Relaxed point defects in ZnMgCd2Te4 (P-4m2)

Each is one defect in a periodic cell, named by the atoms that it adds and removes. Nearby atoms may have rearranged, and its site needn't be the most stable one. Unless it was free, the lattice is the bulk crystal's, which may come from another functional.

One interstitial H atom (Cd8HMg4Te16Zn4, net moment 1 μB), relaxed in r2SCAN with the lattice free:
33
Lattice="9.1808 0 -0.0576 0 9.077 0 13.6897 -13.6154 12.838" pbc="T T T"
Zn 4.5 0.026 -0.015
Zn 4.39 4.565 0.162
Te 9.13 2.297 1.361
Te 9.13 6.833 1.361
Te 4.484 2.241 1.488
Te 4.484 6.888 1.488
Cd 6.843 -2.222 3.053
Cd 11.374 -2.206 3.099
Cd 6.843 2.275 3.053
Cd 11.374 2.258 3.099
Te 6.881 -4.512 4.714
Te 11.408 -4.512 4.752
Te 6.842 0.026 4.785
Te 11.383 0.026 4.833
Mg 13.775 -4.512 6.238
Mg 13.731 0.026 6.348
Mg 9.125 -4.512 6.376
Mg 9.101 0.026 6.431
Te 13.768 -6.733 7.908
Te 13.768 -2.291 7.908
Te 9.101 -6.764 8.034
Te 9.101 -2.261 8.034
Cd 11.466 -6.647 9.574
Cd 11.466 -2.378 9.574
Cd 15.993 -6.771 9.673
Cd 15.993 -2.253 9.673
Te 11.929 -9.051 10.98
Te 16.014 -9.051 11.363
Te 15.931 -4.512 11.375
Te 20.516 -4.512 11.369
H 19.493 -9.051 12.173
Zn 22.83 -13.589 12.759
Zn 13.807 -9.051 12.819
